Relaxed structures: RbCo3O6

Films of RbCo3O6 with (010) faces were cut to different thicknesses. Each has the bulk's composition, and bare surfaces. Indices refer to the conventional cell of the ordered crystal (C2/m). The in-plane lattice was held at the bulk's, and all atoms relaxed.

RbCo3O6 (C2/m), spin-polarized, relaxed in r2SCAN:
{"group": "C2/m", "cell": {"a": 4.833, "b": 8.367, "c": 6.855, "beta": 103.5}, "sites": [["Co", "2d", 0, 0.5, 0.5], ["Co", "4h", 0, 0.167, 0.5], ["O", "4i", 0.2141, 0, 0.6427], ["O", "8j", 0.2141, 0.3333, 0.6433], ["Rb", "2a", 0, 0, 0]]}

The (010) surface of RbCo3O6 (C2/m), 4.2 Å film, spin-polarized, relaxed in PBEsol:
10
Lattice="6.7605 0.0012 0 -1.1425 4.7012 0 0 0 15.8013" pbc="T T F"
O 4.017 1.144 6.535
O 1.601 3.558 6.535
Co 2.809 2.351 6.719
Co 3.38 0.001 7.901
O 1.91 1.149 7.901
Rb -0.571 2.351 7.901
O 3.708 3.553 7.901
Co 2.809 2.351 9.083
O 4.017 1.144 9.267
O 1.601 3.558 9.267

The (010) surface of RbCo3O6 (C2/m), 4.2 Å film, spin-polarized, relaxed in r2SCAN:
10
Lattice="6.854 0.0224 0 -1.1435 4.6957 0 0 0 15.8013" pbc="T T F"
O 4.061 1.16 6.495
O 1.65 3.558 6.495
Co 2.855 2.359 6.626
Co 3.427 0.011 7.901
O 1.982 1.227 7.901
Rb -0.572 2.348 7.901
O 3.728 3.491 7.901
Co 2.855 2.359 9.176
O 4.061 1.16 9.307
O 1.65 3.558 9.307

The (010) surface of RbCo3O6 (C2/m), 8.4 Å film, spin-polarized, relaxed in PBEsol:
20
Lattice="6.7605 0.0012 0 -1.1425 4.7012 0 0 0 19.9908" pbc="T T F"
O 4.023 1.145 6.555
O 1.595 3.557 6.555
Co 2.809 2.351 6.803
Co 3.38 0.001 7.878
Rb -0.571 2.351 7.917
O 1.963 1.215 7.993
O 3.655 3.487 7.993
O 4.087 1.008 9.296
Co 2.809 2.351 9.288
O 1.531 3.695 9.296
Co 3.38 0.001 10.703
O 2.103 1.344 10.694
O 3.515 3.358 10.694
O 4.226 1.137 11.998
O 1.392 3.566 11.998
Rb 0 0 12.074
Co 2.809 2.351 12.113
Co 3.38 0.001 13.188
O 2.166 1.206 13.435
O 3.452 3.496 13.435

The (010) surface of RbCo3O6 (C2/m), 8.4 Å film, spin-polarized, relaxed in r2SCAN:
20
Lattice="6.854 0.0224 0 -1.1435 4.6957 0 0 0 19.9908" pbc="T T F"
O 4.073 1.165 6.477
O 1.637 3.553 6.477
Co 2.855 2.359 6.618
Co 3.427 0.011 7.882
Rb -0.572 2.348 7.906
O 2.062 1.29 7.965
O 3.649 3.428 7.965
O 4.143 1.01 9.27
Co 2.855 2.359 9.308
O 1.567 3.708 9.27
Co 3.427 0.011 10.683
O 2.139 1.36 10.721
O 3.572 3.358 10.721
O 4.22 1.08 12.026
O 1.49 3.638 12.026
Rb 0 0 12.085
Co 2.855 2.359 12.109
Co 3.427 0.011 13.373
O 2.209 1.206 13.514
O 3.502 3.513 13.514

The (010) surface of RbCo3O6 (C2/m), 12.6 Å film, spin-polarized, relaxed in PBEsol:
30
Lattice="6.7605 0.0012 0 -1.1425 4.7012 0 0 0 24.1803" pbc="T T F"
O 4.023 1.144 6.548
O 1.595 3.558 6.548
Co 2.809 2.351 6.78
Co 3.38 0.001 7.875
Rb -0.571 2.351 7.903
O 1.969 1.221 7.986
O 3.649 3.481 7.986
O 4.092 1.013 9.292
Co 2.809 2.351 9.282
O 1.526 3.69 9.292
Co 3.38 0.001 10.691
O 2.091 1.356 10.684
O 3.527 3.346 10.684
Rb 0 0 12.09
O 4.107 1.01 12.09
Co 2.809 2.351 12.09
O 1.511 3.692 12.09
Co 3.38 0.001 13.49
O 2.091 1.356 13.496
O 3.527 3.346 13.496
O 4.092 1.013 14.888
Co 2.809 2.351 14.899
O 1.526 3.69 14.888
O 1.969 1.221 16.194
O 3.649 3.481 16.194
Co 3.38 0.001 16.306
Rb -0.571 2.351 16.277
Co 2.809 2.351 17.4
O 4.023 1.144 17.632
O 1.595 3.558 17.632

The (010) surface of RbCo3O6 (C2/m), 16.8 Å film, spin-polarized, relaxed in PBEsol:
40
Lattice="6.7605 0.0012 0 -1.1425 4.7012 0 0 0 28.3698" pbc="T T F"
O 4.023 1.143 6.549
O 1.595 3.559 6.549
Co 2.809 2.351 6.781
Co 3.38 0.001 7.876
Rb -0.571 2.351 7.898
O 1.969 1.222 7.988
O 3.649 3.481 7.988
O 4.094 1.014 9.293
Co 2.809 2.351 9.284
O 1.524 3.689 9.293
Co 3.38 0.001 10.689
O 2.093 1.357 10.688
O 3.525 3.346 10.688
Rb 0 0 12.074
O 4.104 1.008 12.088
Co 2.809 2.351 12.097
O 1.514 3.695 12.088
Co 3.38 0.001 13.488
O 2.08 1.343 13.49
O 3.538 3.359 13.49
O 4.109 1.008 14.88
Co 2.809 2.351 14.882
O 1.509 3.694 14.88
Co 3.38 0.001 16.273
O 2.085 1.344 16.282
Rb -0.571 2.351 16.296
O 3.533 3.358 16.282
O 4.097 0.995 17.682
Co 2.809 2.351 17.681
O 1.521 3.707 17.682
Co 3.38 0.001 19.085
O 2.095 1.338 19.077
O 3.523 3.364 19.077
O 4.22 1.13 20.382
O 1.398 3.572 20.382
Rb 0 0 20.471
Co 2.809 2.351 20.493
Co 3.38 0.001 21.589
O 2.166 1.208 21.82
O 3.452 3.494 21.82

The (010) surface of RbCo3O6 (C2/m), 16.8 Å film, spin-polarized, relaxed in r2SCAN:
40
Lattice="6.854 0.0224 0 -1.1435 4.6957 0 0 0 28.3698" pbc="T T F"
O 4.071 1.162 6.488
O 1.639 3.556 6.488
Co 2.855 2.359 6.626
Co 3.427 0.011 7.889
Rb -0.572 2.348 7.923
O 2.06 1.285 7.965
O 3.651 3.433 7.965
O 4.149 1.015 9.281
Co 2.855 2.359 9.307
O 1.561 3.703 9.281
Co 3.427 0.011 10.692
O 2.127 1.356 10.704
O 3.583 3.362 10.704
Rb 0 0 12.098
O 4.163 1.02 12.093
Co 2.855 2.359 12.097
O 1.548 3.699 12.093
Co 3.427 0.011 13.49
O 2.115 1.348 13.493
O 3.596 3.37 13.493
O 4.167 1.022 14.876
Co 2.855 2.359 14.88
O 1.543 3.696 14.876
Co 3.427 0.011 16.273
O 2.119 1.351 16.277
Rb -0.572 2.348 16.272
O 3.591 3.367 16.277
O 4.155 1.014 17.666
Co 2.855 2.359 17.678
O 1.556 3.704 17.666
Co 3.427 0.011 19.062
O 2.133 1.355 19.089
O 3.577 3.363 19.089
Rb 0 0 20.446
O 4.223 1.085 20.405
O 1.488 3.633 20.405
Co 2.855 2.359 20.48
Co 3.427 0.011 21.743
O 2.211 1.208 21.882
O 3.5 3.51 21.882
